Relaxed structures from a DFT study of a C vacancy near the interface of SiO2 on 4H-SiC(11-20)

They can include metastable forms and reference structures, such as a clean host or a free molecule. Learned potentials proposed many of the starting structures, and made any amorphous part.

A periodic cell (C79H4O57Si106, charge -2), relaxed in r2SCAN:
246
Lattice="10.6618 0 0 0 10.0772 0 0.455 0.5969 26.1351" pbc="T T T"
C 8.164 2.105 0.509
Si 1.284 7.797 0.529
C 2.853 2.089 0.621
C 6.549 9.517 0.596
Si 2.878 0.205 0.725
Si 8.279 0.181 0.667
Si 4.62 5.206 0.734
C 4.598 7.091 0.669
C 10.109 7.216 0.75
Si 6.39 7.628 0.668
Si 1.056 2.636 0.776
Si 6.384 2.722 0.776
C 0.975 4.531 0.761
C 6.384 4.596 0.823
Si 9.975 5.366 0.812
O 1.281 9.689 1.086
Si 9.07 2.734 2.146
Si 5.546 0.163 2.168
Si 3.745 2.699 2.216
C 3.723 4.583 2.244
C 7.327 7.119 2.222
Si 9.122 7.771 2.233
C 3.776 9.642 2.221
C 9.137 9.658 2.215
Si 0.22 0.198 2.349
C 0.178 2.059 2.267
C 5.512 2.052 2.256
C 9.079 4.62 2.28
Si 1.949 5.242 2.261
Si 7.302 5.236 2.321
C 1.981 7.129 2.255
Si 3.739 7.734 2.264
C 2.84 2.073 3.748
C 8.181 2.093 3.712
C 6.439 9.628 3.728
Si 2.878 0.167 3.784
Si 8.218 0.199 3.754
Si 1.065 2.714 3.802
Si 6.401 2.696 3.785
C 1.071 4.596 3.802
C 6.399 4.586 3.817
Si 4.625 5.223 3.789
Si 9.96 5.233 3.817
C 4.657 7.117 3.779
C 9.97 7.131 3.793
Si 1.102 7.738 3.783
Si 6.432 7.744 3.769
C 1.099 9.629 3.828
Si 0.182 0.192 5.334
Si 5.52 0.181 5.299
C 0.172 2.083 5.324
C 5.507 2.074 5.308
Si 3.731 2.701 5.3
Si 9.062 2.709 5.293
C 3.733 4.589 5.319
C 9.064 4.595 5.335
Si 1.962 5.23 5.339
Si 7.29 5.226 5.343
C 1.967 7.117 5.334
C 7.298 7.117 5.313
Si 3.741 7.746 5.31
Si 9.068 7.754 5.328
C 3.753 9.628 5.315
C 9.071 9.64 5.308
Si 2.851 0.179 6.846
Si 8.173 0.169 6.846
C 2.829 2.076 6.832
C 8.159 2.074 6.83
Si 6.41 7.745 6.847
C 6.398 9.63 6.842
Si 1.053 2.705 6.864
Si 6.385 2.699 6.852
C 1.069 4.59 6.87
C 6.393 4.587 6.87
Si 4.617 5.223 6.86
Si 9.953 5.224 6.866
C 4.629 7.115 6.851
C 9.96 7.117 6.861
Si 1.074 7.743 6.865
C 1.067 9.631 6.872
C 0.154 2.078 8.401
C 5.488 2.075 8.389
Si 3.713 2.698 8.374
Si 9.043 2.703 8.379
C 3.724 4.585 8.395
C 9.055 4.59 8.395
Si 1.952 5.223 8.403
Si 7.282 5.225 8.402
C 1.952 7.114 8.402
C 7.283 7.116 8.391
Si 3.725 7.741 8.381
Si 9.056 7.748 8.385
C 3.722 9.626 8.388
C 9.05 9.631 8.392
Si 0.158 10.261 8.404
Si 5.492 10.262 8.371
C 2.807 2.063 9.9
C 8.14 2.076 9.921
Si 1.034 2.699 9.945
Si 6.365 2.698 9.933
C 1.053 4.586 9.945
C 6.39 4.584 9.939
Si 4.612 5.213 9.928
Si 9.939 5.221 9.927
C 4.62 7.104 9.906
C 9.95 7.114 9.932
Si 1.064 7.743 9.931
Si 6.393 7.74 9.92
C 1.041 9.631 9.946
C 6.371 9.629 9.928
Si 2.818 10.24 9.921
Si 8.153 10.257 9.917
Si 3.686 2.689 11.427
Si 3.721 7.726 11.419
C 5.46 2.074 11.481
C 10.788 2.089 11.514
Si 9.02 2.7 11.459
C 3.712 4.57 11.463
C 9.053 4.587 11.464
Si 1.947 5.221 11.478
Si 7.277 5.219 11.465
C 1.945 7.111 11.47
C 7.298 7.111 11.451
Si 9.064 7.747 11.462
C 3.695 9.611 11.468
C 9.024 9.631 11.462
Si 5.458 10.257 11.463
Si 10.798 10.27 11.467
C 2.744 2.043 12.912
C 4.662 7.043 12.902
C 8.094 2.053 12.998
Si 6.338 2.693 13.038
C 6.387 4.576 13.027
Si 4.606 5.167 13.002
Si 9.957 5.238 12.974
C 9.961 7.119 13.017
Si 6.401 7.748 12.952
Si 1.08 7.753 13.011
C 1.009 9.629 13.02
C 6.322 9.635 13
Si 2.779 10.242 12.99
Si 8.097 10.226 12.99
Si 1.028 2.734 13.062
C 1.091 4.63 13.056
Si 3.575 2.599 14.43
Si 8.979 2.737 14.444
Si 3.854 7.687 14.384
C 9.038 4.617 14.491
Si 7.283 5.303 14.506
C 2.075 7.213 14.537
C 7.263 7.161 14.516
Si 9.023 7.71 14.533
C 3.727 9.529 14.488
C 8.997 9.566 14.482
Si 10.706 10.223 14.514
C 5.361 2.042 14.566
C 10.724 2.043 14.598
C 3.726 4.503 14.593
Si 1.995 5.332 14.596
Si 5.455 10.229 14.574
H 8.506 9.948 15.384
H 2.876 2.089 15.627
O 4.738 7.256 15.729
O 0.964 5.063 15.834
O 3.07 9.476 15.827
O 6.19 9.464 15.847
O 5.466 2.696 15.894
O 6.421 5.012 15.876
Si 10.018 5.319 15.917
O 9.698 6.929 15.872
O 0.569 9.481 15.879
O 8.451 2.348 15.976
O 0.341 2.428 16.018
Si 4.973 4.285 15.991
Si 6.269 7.817 15.96
Si 1.788 8.415 15.956
Si 9.682 2.812 16.952
O 9.61 4.432 17.233
O 1.64 7.611 17.347
O 4.3 4.599 17.425
O 6.835 7.465 17.446
O 9.662 2.081 18.367
Si 1.62 7.747 18.945
Si 7 8.091 18.931
Si 4.463 4.251 18.983
O 8.452 8.818 19.019
O 5.71 9.048 19.177
O 3.927 2.773 19.286
O 6.031 4.295 19.347
O 3.179 7.989 19.318
O 0.489 8.843 19.346
O 3.573 10.395 19.657
O 1.277 6.391 19.776
Si 9.252 2.08 19.924
O 3.642 5.27 19.912
Si 4.278 8.995 19.925
Si 9.703 9.143 20.014
O 7.702 2.451 20.135
O 6.935 7.021 20.13
Si 3.218 1.729 20.266
O 1.63 1.993 20.262
O 9.584 0.608 20.453
Si 6.791 3.677 20.635
O 10.076 3.144 20.814
Si 2.343 5.68 20.782
Si 0.916 2.948 21.352
O 1.641 4.385 21.427
O 7.581 4.877 21.353
O 9.59 8.318 21.386
O 4.473 8.644 21.493
Si 6.907 6.326 21.588
O 5.716 3.202 21.713
O 3.649 1.759 21.823
O 2.815 6.642 21.998
O 5.4 6.302 22.197
Si 4.195 7.368 22.468
Si 4.944 2.185 22.676
O 7.778 7.073 22.697
O 1.013 2.251 22.815
Si 8.803 8.3 22.797
O 5.872 0.92 22.985
O 7.999 9.655 23.097
Si 7.186 0.709 23.906
O 8.076 2.066 23.909
O 4.111 7.866 23.997
O 9.833 7.995 23.972
O 4.546 2.893 24.052
O 10.095 3.753 24.082
Si 0.897 3.086 24.198
O 2.256 3.99 24.351
O 7.651 4.585 24.431
Si 8.679 3.312 24.766
O 1.222 9.06 25.111
Si 3.67 3.659 25.158
Si 10.322 8.759 25.306
O 6.553 10.467 25.373
O 4.35 5.088 25.549
Si 7.819 5.797 25.53
O 7.481 7.411 25.467
Si 3.817 8.369 25.539
O 3.841 10.061 25.542
O 9.469 10.153 25.503
O 0.84 2.368 25.648
H 6.068 2.892 25.74
O 9.424 5.637 25.713
H 1.941 5.529 26.016

A periodic cell (C79H4O57Si106), relaxed in r2SCAN:
246
Lattice="10.6618 0 0 0 10.0772 0 0.455 0.5969 26.1351" pbc="T T T"
C 8.131 2.106 0.527
C 2.819 2.07 0.609
C 4.577 7.092 0.642
Si 1.041 7.749 0.595
C 6.52 9.502 0.583
Si 2.808 0.187 0.722
Si 8.242 0.196 0.67
Si 4.584 5.192 0.712
Si 6.379 7.613 0.654
Si 1.013 2.622 0.762
Si 6.352 2.715 0.771
C 0.911 4.507 0.764
C 6.343 4.587 0.816
Si 9.895 5.319 0.824
C 9.957 7.149 0.783
O 1.215 9.712 1.1
Si 5.513 0.151 2.158
Si 3.708 2.691 2.198
Si 9.022 2.718 2.153
C 3.674 4.583 2.228
Si 1.893 5.229 2.23
C 1.919 7.148 2.218
C 7.262 7.103 2.234
Si 3.701 7.725 2.217
Si 9.044 7.746 2.24
C 3.732 9.631 2.209
C 9.086 9.65 2.232
Si 0.173 0.202 2.345
C 5.477 2.043 2.26
C 0.136 2.054 2.273
C 9.016 4.589 2.3
Si 7.249 5.217 2.315
C 2.811 2.075 3.749
C 8.144 2.079 3.733
C 6.391 9.616 3.728
Si 2.837 0.18 3.773
Si 8.162 0.19 3.765
Si 1.034 2.712 3.797
Si 6.363 2.685 3.789
C 1.031 4.598 3.795
C 6.345 4.575 3.819
Si 4.574 5.212 3.778
Si 9.912 5.221 3.813
C 4.593 7.11 3.76
C 9.918 7.121 3.794
Si 1.038 7.734 3.775
Si 6.373 7.731 3.762
C 1.055 9.625 3.828
Si 0.152 0.182 5.346
Si 5.49 0.174 5.292
C 0.144 2.078 5.329
C 5.476 2.066 5.322
Si 3.7 2.695 5.303
Si 9.027 2.701 5.3
C 3.693 4.583 5.319
C 9.024 4.587 5.339
Si 1.921 5.22 5.329
Si 7.246 5.215 5.339
C 1.927 7.112 5.318
C 7.254 7.111 5.311
Si 3.704 7.732 5.303
Si 9.033 7.74 5.322
C 3.715 9.622 5.306
C 9.034 9.632 5.315
Si 2.816 0.177 6.85
C 2.807 2.072 6.842
C 8.138 2.074 6.846
C 4.591 7.109 6.842
Si 6.367 7.734 6.847
C 6.367 9.623 6.841
Si 8.141 0.18 6.851
Si 1.03 2.701 6.87
Si 6.361 2.695 6.863
C 1.033 4.588 6.869
C 6.361 4.583 6.872
Si 4.586 5.215 6.857
Si 9.917 5.218 6.868
C 9.921 7.114 6.86
Si 1.037 7.735 6.858
C 1.038 9.626 6.873
C 5.47 2.071 8.402
C 10.799 2.076 8.413
Si 3.692 2.694 8.385
Si 9.023 2.699 8.394
C 3.698 4.583 8.396
C 9.03 4.587 8.401
Si 1.924 5.217 8.406
Si 7.254 5.217 8.403
C 1.927 7.113 8.396
C 7.258 7.112 8.386
Si 3.703 7.733 8.379
Si 9.034 7.738 8.395
C 3.698 9.621 8.388
C 9.026 9.627 8.392
Si 5.473 10.254 8.386
Si 10.803 10.258 8.407
C 2.797 2.067 9.913
C 8.129 2.074 9.934
Si 6.353 2.696 9.948
C 1.037 4.587 9.949
C 6.367 4.584 9.943
Si 4.591 5.212 9.934
Si 9.924 5.218 9.932
C 4.598 7.106 9.906
C 9.929 7.113 9.93
Si 1.04 7.738 9.936
Si 6.373 7.736 9.921
C 1.023 9.63 9.946
C 6.355 9.626 9.928
Si 2.801 10.251 9.928
Si 8.132 10.256 9.929
Si 1.022 2.699 9.96
Si 3.676 2.688 11.447
Si 3.71 7.721 11.437
C 5.452 2.075 11.493
C 10.781 2.089 11.523
Si 9.01 2.7 11.474
C 3.702 4.571 11.471
C 9.041 4.588 11.467
Si 1.936 5.218 11.486
Si 7.263 5.216 11.475
C 1.935 7.113 11.467
C 7.285 7.113 11.451
Si 9.056 7.744 11.469
C 3.685 9.611 11.468
C 9.014 9.631 11.467
Si 5.45 10.26 11.467
Si 10.79 10.267 11.488
C 2.742 2.043 12.927
C 4.653 7.045 12.909
C 8.091 2.056 13.008
C 6.383 4.579 13.031
Si 4.602 5.167 13.016
Si 9.954 5.239 12.983
C 9.958 7.122 13.015
Si 6.388 7.747 12.962
Si 1.077 7.752 13.021
C 1.004 9.629 13.024
C 6.311 9.639 13.001
Si 2.77 10.241 13.003
Si 8.089 10.236 13.001
Si 1.024 2.734 13.076
Si 6.337 2.697 13.052
C 1.086 4.63 13.06
Si 3.858 7.688 14.407
Si 3.571 2.602 14.453
Si 8.978 2.74 14.458
C 9.04 4.619 14.492
Si 7.289 5.308 14.511
C 2.076 7.214 14.541
C 7.265 7.167 14.509
Si 9.024 7.711 14.541
C 3.724 9.529 14.495
C 8.992 9.566 14.482
Si 10.701 10.226 14.528
C 5.36 2.049 14.581
C 10.724 2.045 14.603
C 3.727 4.507 14.601
Si 1.994 5.334 14.611
Si 5.452 10.23 14.594
H 8.499 9.943 15.387
H 2.871 2.088 15.645
O 4.758 7.265 15.742
O 0.963 5.061 15.839
O 3.063 9.48 15.824
O 6.201 9.47 15.849
O 5.468 2.703 15.898
O 6.434 5.015 15.874
Si 10.018 5.321 15.931
O 9.703 6.932 15.867
O 0.564 9.475 15.881
O 8.45 2.348 15.979
O 0.338 2.436 16.014
Si 4.985 4.296 16.006
Si 6.294 7.822 15.976
Si 1.783 8.411 15.972
Si 9.682 2.811 16.962
O 9.602 4.432 17.236
O 4.342 4.631 17.439
O 6.934 7.478 17.429
O 1.643 7.6 17.353
O 9.673 2.071 18.363
Si 7.135 8.124 18.912
Si 4.533 4.27 18.995
Si 1.707 7.773 18.954
O 8.579 8.871 18.981
O 5.827 9.066 19.118
O 3.289 8.006 19.222
O 4.001 2.788 19.265
O 6.101 4.308 19.36
O 0.605 8.895 19.365
O 3.652 10.412 19.603
O 1.376 6.448 19.834
Si 4.38 9.017 19.836
Si 9.303 2.099 19.933
O 3.719 5.285 19.928
Si 9.808 9.188 20.014
O 7.136 7.075 20.132
Si 3.281 1.737 20.227
O 1.696 2.021 20.235
O 7.748 2.434 20.166
O 9.678 0.645 20.479
Si 6.858 3.682 20.648
O 10.145 3.191 20.77
Si 2.438 5.701 20.816
Si 0.979 2.977 21.323
O 7.714 4.862 21.321
O 1.717 4.407 21.446
O 9.679 8.367 21.388
O 4.593 8.653 21.395
Si 7.113 6.335 21.569
O 3.707 1.768 21.785
O 5.79 3.239 21.756
O 2.98 6.644 22.027
O 5.59 6.324 22.135
Si 4.387 7.382 22.374
Si 4.984 2.193 22.659
O 8.007 7.005 22.725
O 1.029 2.264 22.789
Si 8.942 8.312 22.823
O 5.889 0.908 22.971
O 8.011 9.588 23.149
Si 7.181 0.662 23.904
O 8.068 2.018 23.948
O 4.444 7.956 23.886
O 4.525 2.856 24.048
O 10.049 8.133 23.97
O 10.065 3.731 24.069
Si 0.875 3.082 24.173
O 2.228 3.99 24.357
O 7.602 4.545 24.431
Si 8.656 3.293 24.761
Si 3.645 3.643 25.131
Si 3.969 8.319 25.376
Si 10.467 8.885 25.354
O 6.49 10.426 25.367
O 4.333 5.066 25.535
Si 7.78 5.775 25.506
O 7.46 7.392 25.459
O 9.476 10.201 25.533
O 0.812 2.358 25.63
O 2.529 7.611 25.648
O 3.676 9.949 25.568
H 6.036 2.859 25.746
O 9.38 5.587 25.704
H 1.854 5.507 26.01

A periodic cell (C79H4O57Si106), relaxed in r2SCAN:
246
Lattice="10.6618 0 0 0 10.0772 0 0.455 0.5969 26.1351" pbc="T T T"
C 8.159 2.106 0.511
Si 1.258 7.804 0.506
C 2.853 2.089 0.62
C 6.534 9.515 0.588
Si 2.867 0.212 0.721
Si 8.264 0.19 0.655
Si 4.613 5.2 0.723
C 4.582 7.089 0.66
C 10.098 7.214 0.741
Si 6.376 7.626 0.651
Si 1.055 2.639 0.764
Si 6.381 2.724 0.768
C 0.968 4.536 0.758
C 6.377 4.596 0.816
Si 9.963 5.363 0.801
O 1.271 9.685 1.085
Si 9.066 2.732 2.134
Si 5.542 0.16 2.162
Si 3.744 2.701 2.207
C 3.716 4.584 2.241
C 7.319 7.119 2.213
Si 3.739 7.724 2.246
Si 9.116 7.768 2.219
C 3.765 9.639 2.222
C 9.13 9.663 2.213
Si 0.222 0.197 2.325
C 0.18 2.059 2.267
C 5.511 2.052 2.259
C 9.072 4.618 2.277
Si 1.942 5.242 2.251
Si 7.294 5.233 2.306
C 1.973 7.136 2.251
C 8.186 2.095 3.718
C 6.433 9.627 3.724
Si 2.872 0.186 3.777
Si 8.203 0.203 3.752
C 2.846 2.08 3.753
Si 1.071 2.716 3.798
Si 6.402 2.696 3.784
C 1.067 4.6 3.798
C 6.391 4.587 3.813
Si 4.618 5.221 3.783
Si 9.953 5.231 3.808
C 4.649 7.118 3.773
C 9.958 7.13 3.784
Si 1.082 7.735 3.775
Si 6.427 7.741 3.757
C 1.092 9.631 3.82
Si 0.187 0.188 5.339
Si 5.526 0.182 5.288
C 0.178 2.084 5.327
C 5.513 2.075 5.317
Si 3.735 2.703 5.303
Si 9.063 2.71 5.294
C 3.731 4.591 5.32
C 9.061 4.596 5.333
Si 1.957 5.227 5.332
Si 7.284 5.224 5.337
C 1.964 7.12 5.326
C 7.295 7.12 5.31
Si 3.744 7.738 5.308
Si 9.07 7.748 5.315
C 3.75 9.629 5.308
C 9.069 9.641 5.306
Si 2.847 0.184 6.848
Si 8.173 0.188 6.845
C 2.839 2.079 6.839
C 8.17 2.082 6.839
C 4.625 7.116 6.846
Si 6.401 7.742 6.845
C 6.399 9.63 6.838
Si 1.061 2.707 6.868
Si 6.393 2.702 6.859
C 1.065 4.595 6.869
C 6.394 4.591 6.87
Si 4.619 5.222 6.859
Si 9.95 5.226 6.865
C 9.954 7.122 6.856
Si 1.071 7.742 6.86
C 1.069 9.633 6.869
C 0.165 2.082 8.409
C 5.498 2.078 8.397
Si 3.72 2.701 8.383
Si 9.051 2.706 8.39
C 3.726 4.589 8.395
C 9.058 4.594 8.397
Si 1.951 5.223 8.407
Si 7.282 5.223 8.403
C 1.955 7.119 8.399
C 7.287 7.119 8.386
Si 3.732 7.739 8.38
Si 9.062 7.745 8.392
C 3.725 9.628 8.387
C 9.054 9.634 8.387
Si 0.169 10.264 8.403
Si 5.501 10.26 8.383
C 2.821 2.073 9.909
C 8.153 2.08 9.929
Si 6.377 2.701 9.945
C 1.06 4.592 9.948
C 6.391 4.59 9.942
Si 4.615 5.218 9.934
Si 9.947 5.224 9.931
C 4.622 7.112 9.906
C 9.952 7.119 9.929
Si 1.063 7.744 9.935
Si 6.397 7.741 9.921
C 1.046 9.636 9.944
C 6.379 9.631 9.926
Si 2.825 10.257 9.925
Si 8.156 10.261 9.925
Si 1.046 2.705 9.958
Si 3.696 2.693 11.443
Si 3.729 7.726 11.433
C 5.473 2.08 11.489
C 10.8 2.095 11.52
Si 9.03 2.705 11.472
C 3.722 4.576 11.468
C 9.06 4.593 11.465
Si 1.954 5.224 11.486
Si 7.283 5.221 11.476
C 1.953 7.118 11.467
C 7.304 7.118 11.452
Si 9.075 7.749 11.469
C 3.705 9.617 11.464
C 9.034 9.636 11.464
Si 5.47 10.265 11.464
Si 10.809 10.272 11.485
C 2.757 2.048 12.921
C 4.669 7.049 12.904
C 8.109 2.061 13.005
C 6.399 4.584 13.032
Si 4.617 5.171 13.014
Si 9.967 5.244 12.985
C 9.969 7.127 13.017
Si 1.088 7.757 13.019
Si 6.403 7.751 12.963
C 1.018 9.634 13.021
C 6.328 9.642 12.998
Si 2.785 10.246 12.998
Si 8.106 10.24 12.998
Si 1.04 2.739 13.076
Si 6.354 2.701 13.051
C 1.099 4.635 13.059
Si 3.585 2.605 14.447
Si 3.861 7.692 14.394
Si 8.993 2.744 14.459
C 9.05 4.624 14.495
Si 7.295 5.309 14.519
C 2.084 7.218 14.538
C 7.272 7.17 14.517
Si 9.033 7.714 14.545
C 3.735 9.534 14.488
C 9.004 9.57 14.481
Si 10.714 10.231 14.525
C 5.374 2.051 14.578
C 10.738 2.05 14.605
C 3.738 4.509 14.595
Si 2.006 5.338 14.609
Si 5.464 10.232 14.59
H 8.511 9.95 15.383
H 2.883 2.09 15.638
O 4.748 7.262 15.729
O 0.974 5.065 15.838
O 3.074 9.487 15.815
O 6.203 9.469 15.847
O 5.475 2.703 15.895
O 6.432 5.017 15.879
Si 10.029 5.322 15.933
O 9.71 6.934 15.872
O 0.575 9.482 15.878
O 8.462 2.35 15.98
O 0.349 2.434 16.02
Si 4.983 4.294 16.007
Si 6.278 7.82 15.974
Si 1.795 8.418 15.968
Si 9.691 2.81 16.968
O 9.615 4.432 17.238
O 1.647 7.61 17.347
O 4.298 4.606 17.428
O 6.847 7.461 17.446
O 9.672 2.073 18.372
Si 7.002 8.09 18.937
Si 4.457 4.245 18.989
Si 1.619 7.739 18.953
O 8.452 8.819 19.013
O 5.705 9.039 19.165
O 3.921 2.764 19.271
O 6.026 4.291 19.345
O 3.178 7.977 19.319
O 0.486 8.835 19.344
O 3.567 10.387 19.651
O 1.27 6.38 19.772
Si 9.249 2.07 19.93
O 3.634 5.258 19.919
Si 4.275 8.989 19.918
Si 9.701 9.138 20.011
O 7.697 2.44 20.123
O 6.938 7.021 20.135
Si 3.209 1.723 20.253
O 1.621 1.991 20.253
O 9.583 0.599 20.461
Si 6.791 3.667 20.626
O 10.065 3.135 20.824
Si 2.332 5.67 20.783
Si 0.91 2.941 21.347
O 7.581 4.865 21.349
O 1.631 4.379 21.438
O 9.576 8.307 21.381
O 4.477 8.637 21.487
Si 6.905 6.311 21.584
O 5.721 3.191 21.712
O 3.636 1.761 21.813
O 2.807 6.636 21.998
O 5.396 6.287 22.194
Si 4.193 7.355 22.446
Si 4.934 2.178 22.66
O 7.771 7.05 22.708
O 1.008 2.24 22.815
Si 8.789 8.283 22.786
O 5.85 0.906 22.987
O 7.983 9.633 23.114
Si 7.163 0.694 23.898
O 8.061 2.047 23.92
O 4.54 2.882 24.048
O 4.11 7.853 23.986
O 9.824 7.985 23.966
O 10.087 3.745 24.089
Si 0.889 3.075 24.188
O 2.242 3.987 24.361
O 7.637 4.572 24.431
Si 8.668 3.301 24.749
Si 3.665 3.656 25.139
O 1.204 9.074 25.113
Si 10.301 8.757 25.287
O 6.525 10.469 25.378
O 4.338 5.085 25.549
Si 7.809 5.795 25.511
O 7.469 7.409 25.463
Si 3.806 8.347 25.51
O 9.452 10.147 25.508
O 3.811 10.037 25.562
O 0.834 2.365 25.651
H 6.059 2.885 25.741
O 9.412 5.639 25.709
H 1.926 5.526 26.004

A periodic cell (C79H4O57Si106, charge +1, net moment 1 μB), relaxed in r2SCAN:
246
Lattice="10.6618 0 0 0 10.0772 0 0.455 0.5969 26.1351" pbc="T T T"
C 8.168 2.102 0.507
Si 8.295 0.185 0.637
C 2.841 2.084 0.617
C 4.591 7.089 0.646
Si 6.405 7.625 0.649
C 6.559 9.508 0.56
Si 2.853 0.22 0.729
C 0.957 4.537 0.749
Si 4.615 5.181 0.71
Si 1.13 7.857 0.696
Si 1.041 2.635 0.751
Si 6.385 2.715 0.76
C 6.379 4.593 0.807
Si 9.949 5.355 0.819
C 10.038 7.222 0.798
O 1.23 9.654 1.09
Si 9.054 2.729 2.139
Si 5.552 0.162 2.156
Si 3.741 2.696 2.206
C 3.713 4.584 2.23
Si 1.937 5.214 2.239
C 1.982 7.128 2.22
C 7.289 7.114 2.227
Si 3.752 7.733 2.236
C 3.76 9.638 2.206
C 9.106 9.666 2.227
C 0.171 2.063 2.262
C 5.509 2.051 2.251
C 9.059 4.616 2.281
Si 7.28 5.226 2.312
Si 9.062 7.774 2.261
Si 0.184 0.213 2.357
C 2.84 2.081 3.747
C 8.175 2.098 3.72
C 6.417 9.627 3.724
Si 2.867 0.191 3.782
Si 8.184 0.209 3.766
Si 1.065 2.717 3.8
Si 6.392 2.696 3.788
C 1.061 4.604 3.79
C 6.38 4.586 3.812
Si 4.609 5.217 3.786
Si 9.941 5.228 3.816
C 4.629 7.117 3.764
C 9.945 7.13 3.79
Si 1.06 7.741 3.788
Si 6.406 7.742 3.77
C 1.083 9.632 3.818
Si 5.515 0.185 5.296
C 0.17 2.086 5.322
C 5.504 2.076 5.315
Si 3.727 2.703 5.309
Si 9.054 2.712 5.301
C 3.722 4.592 5.316
C 9.052 4.597 5.334
Si 1.949 5.224 5.334
Si 7.274 5.223 5.343
C 1.955 7.119 5.312
C 7.282 7.12 5.31
Si 3.732 7.741 5.311
Si 9.057 7.751 5.33
C 3.74 9.629 5.304
C 9.058 9.643 5.308
Si 0.175 0.192 5.35
C 2.831 2.08 6.837
C 8.162 2.084 6.839
C 4.614 7.117 6.841
C 6.389 9.632 6.837
Si 2.838 0.187 6.854
Si 8.163 0.19 6.854
Si 1.054 2.709 6.873
Si 6.385 2.704 6.865
C 1.056 4.597 6.865
C 6.385 4.592 6.869
Si 4.61 5.223 6.863
Si 9.941 5.227 6.872
C 9.944 7.124 6.858
Si 1.059 7.745 6.863
Si 6.39 7.744 6.852
C 1.06 9.634 6.868
C 0.157 2.084 8.408
C 5.49 2.08 8.397
Si 3.712 2.703 8.388
Si 9.043 2.708 8.396
C 3.718 4.591 8.393
C 9.05 4.596 8.397
Si 1.944 5.225 8.41
Si 7.274 5.225 8.408
C 1.946 7.121 8.392
C 7.277 7.12 8.385
Si 3.723 7.742 8.383
Si 9.053 7.747 8.4
C 3.717 9.63 8.385
C 9.045 9.636 8.388
Si 0.16 10.267 8.409
Si 5.492 10.263 8.389
C 2.814 2.075 9.909
C 8.146 2.082 9.93
C 1.053 4.595 9.946
C 6.384 4.593 9.941
Si 4.608 5.22 9.938
Si 9.94 5.226 9.936
C 4.614 7.114 9.904
C 9.945 7.121 9.929
Si 1.054 7.747 9.938
Si 6.389 7.744 9.925
C 1.039 9.638 9.943
C 6.372 9.634 9.925
Si 2.817 10.26 9.93
Si 8.148 10.264 9.931
Si 1.04 2.707 9.962
Si 6.37 2.704 9.95
Si 3.69 2.696 11.447
Si 3.722 7.729 11.436
C 5.466 2.083 11.49
C 10.794 2.098 11.52
Si 9.024 2.708 11.476
C 3.715 4.578 11.468
C 9.054 4.596 11.466
Si 1.948 5.226 11.489
Si 7.276 5.224 11.479
C 1.946 7.121 11.464
C 7.298 7.121 11.451
Si 9.068 7.752 11.473
C 3.698 9.619 11.464
C 9.027 9.639 11.464
Si 5.463 10.268 11.468
Si 10.802 10.275 11.489
C 2.752 2.051 12.922
C 4.663 7.051 12.904
C 8.103 2.064 13.005
C 6.393 4.587 13.032
Si 4.612 5.174 13.017
Si 9.962 5.247 12.987
C 9.964 7.13 13.017
Si 1.083 7.76 13.02
Si 6.398 7.754 12.965
C 1.013 9.637 13.022
C 6.322 9.646 12.999
Si 2.779 10.25 13.001
Si 8.1 10.244 13.001
Si 1.035 2.742 13.078
Si 6.348 2.704 13.054
C 1.094 4.638 13.058
Si 3.858 7.695 14.396
Si 3.58 2.607 14.45
Si 8.987 2.747 14.46
C 9.045 4.626 14.496
Si 7.292 5.313 14.519
C 2.08 7.221 14.536
C 7.268 7.173 14.515
Si 9.029 7.717 14.547
C 3.731 9.537 14.489
C 8.999 9.573 14.482
Si 10.709 10.234 14.528
C 5.368 2.054 14.58
C 10.732 2.053 14.606
C 3.733 4.513 14.596
Si 2.001 5.341 14.611
Si 5.459 10.236 14.594
H 8.505 9.953 15.385
H 2.876 2.093 15.64
O 4.746 7.264 15.731
O 0.97 5.067 15.839
O 3.069 9.49 15.816
O 6.2 9.471 15.849
O 5.471 2.707 15.896
O 6.429 5.021 15.88
Si 10.025 5.325 15.935
O 9.706 6.937 15.873
O 0.57 9.483 15.88
O 0.344 2.438 16.02
O 8.455 2.353 15.979
Si 4.981 4.298 16.006
Si 6.277 7.823 15.972
Si 1.79 8.421 15.965
Si 9.685 2.814 16.965
O 9.61 4.435 17.24
O 1.65 7.609 17.344
O 4.306 4.613 17.432
O 6.858 7.467 17.443
O 9.663 2.074 18.37
Si 1.643 7.739 18.946
Si 7.03 8.108 18.924
Si 4.474 4.235 18.984
O 8.483 8.832 18.999
O 3.982 2.734 19.25
O 5.731 9.06 19.152
O 3.214 7.952 19.3
O 6.039 4.309 19.359
O 0.524 8.848 19.35
O 3.539 10.368 19.641
O 1.284 6.39 19.78
Si 9.251 2.07 19.927
O 3.627 5.213 19.934
Si 4.293 8.991 19.884
Si 9.732 9.149 19.997
O 7.698 2.43 20.141
O 6.979 7.052 20.139
Si 3.225 1.722 20.225
O 1.647 2.036 20.231
O 9.605 0.605 20.465
Si 6.808 3.673 20.629
O 10.069 3.139 20.819
Si 2.336 5.665 20.786
Si 0.915 2.956 21.334
O 7.621 4.867 21.338
O 9.603 8.315 21.372
O 1.612 4.402 21.472
O 4.506 8.642 21.458
Si 6.957 6.317 21.571
O 5.748 3.218 21.741
O 3.657 1.761 21.788
O 2.842 6.632 21.997
O 5.445 6.292 22.182
Si 4.236 7.351 22.391
Si 4.945 2.179 22.642
O 7.823 7.036 22.717
O 1.016 2.236 22.801
Si 8.827 8.281 22.774
O 5.86 0.9 22.965
O 8.01 9.617 23.138
Si 7.165 0.682 23.878
O 8.072 2.023 23.941
O 4.172 7.872 23.946
O 9.89 8.001 23.948
O 4.532 2.843 24.051
O 10.092 3.743 24.09
Si 0.893 3.071 24.17
O 2.242 3.989 24.359
O 7.647 4.562 24.431
Si 8.676 3.292 24.746
Si 3.663 3.643 25.124
O 1.326 8.828 25.198
Si 10.341 8.705 25.301
Si 3.962 8.396 25.44
O 6.51 10.427 25.354
O 4.339 5.074 25.537
Si 7.816 5.789 25.502
O 7.482 7.409 25.459
O 9.583 10.143 25.532
O 0.844 2.351 25.635
O 3.757 10.031 25.553
H 6.065 2.872 25.732
O 9.422 5.662 25.702
H 1.907 5.525 25.989
